Relaxed structures: AlAs0.625Sb0.375/Al0.1875Ga0.8125As0.4375Sb0.5625 on InP(001)

Each layer is strained to the substrate's lattice, and an alloy is one quasirandom cell.

A superlattice of the two layers (Al28As28Ga20Sb20), relaxed in r2SCAN:
96
Lattice="8.3226 0 0 0 8.3226 0 0 0 35.2682" pbc="T T T"
Al 0.004 0.027 0.726
Al 0.024 4.13 0.745
Al 4.159 0.081 0.825
Al 4.137 4.074 0.84
As 2.048 0.029 2.144
As 6.276 0.03 2.135
As 2.048 4.129 2.203
As 6.274 4.13 2.159
Al 1.992 6.268 3.501
Al 6.33 6.262 3.484
Al 2.054 2.051 3.591
Al 6.27 2.058 3.574
As 4.165 2.023 4.945
As 8.319 2.045 4.983
Sb 4.165 6.274 5.005
As 8.318 6.29 4.956
Al -0.001 4.17 6.262
Al 8.32 0.011 6.438
Al 4.163 4.018 6.373
Al 4.164 0.12 6.544
As 2.045 0.051 7.895
As 6.278 0.052 7.895
Sb 2.043 4.131 7.911
Sb 6.281 4.13 7.912
Al 2.078 6.362 9.336
Al 6.245 6.364 9.332
Al 1.961 1.98 9.458
Al 6.363 1.978 9.455
Sb 4.165 2.045 10.944
Sb 4.165 6.28 10.945
Sb 8.32 6.272 10.949
As 8.32 2.036 10.96
Al 8.313 4.045 12.417
Al 0 0.103 12.484
Al 4.17 4.158 12.521
Al 4.163 0.003 12.591
As 2.045 4.126 13.842
As 2.048 0.032 13.9
As 6.277 0.032 13.907
As 6.277 4.127 13.886
Al 1.96 6.227 15.192
Al 6.367 6.25 15.23
Al 2.088 2.092 15.292
Al 6.237 2.07 15.328
As 0.02 2.074 16.662
As 4.142 2.076 16.708
Sb 4.144 6.24 16.677
As 0.022 6.252 16.707
Al 0.008 4.134 18.034
Ga 0.078 0.038 18.106
Ga 4.057 0.08 18.191
Ga 4.162 4.073 18.166
As 2.043 0.039 19.635
Sb 6.257 0.03 19.634
Sb 2.049 4.135 19.693
Sb 6.282 4.12 19.697
Ga 2.008 6.366 21.106
Ga 2.06 1.971 21.205
Ga 6.335 6.27 21.187
Ga 6.259 2.039 21.294
As 0.018 2.027 22.649
As 4.144 2.013 22.628
As 0.026 6.306 22.606
Sb 4.155 6.283 22.65
Al 0.016 4.173 23.902
Ga 4.146 4.037 24.031
Ga 0.001 0.002 24.105
Ga 4.165 0.096 24.199
As 2.054 0.036 25.543
As 6.271 0.038 25.552
Sb 2.043 4.134 25.56
Sb 6.275 4.136 25.557
Ga 2.083 6.352 26.969
Ga 6.239 6.367 26.998
Al 1.975 1.965 27.076
Ga 6.341 1.966 27.099
As 0.018 1.996 28.562
Sb 4.152 2.02 28.595
Sb 0.015 6.291 28.57
Sb 4.144 6.31 28.581
Al 0.001 4.019 29.956
Ga 0.075 0.094 30.147
Ga 4.168 4.168 30.089
Ga 4.058 0 30.265
Sb 2.046 4.134 31.61
Sb 6.284 4.124 31.627
As 2.031 0.037 31.686
Sb 6.266 0.026 31.691
Ga 1.964 6.317 33.096
Ga 2.082 2.02 33.194
Ga 6.375 6.223 33.187
Ga 6.225 2.089 33.286
As 0.015 2.08 34.613
Sb 4.147 6.24 34.588
As 4.134 2.075 34.653
As 0.031 6.242 34.651
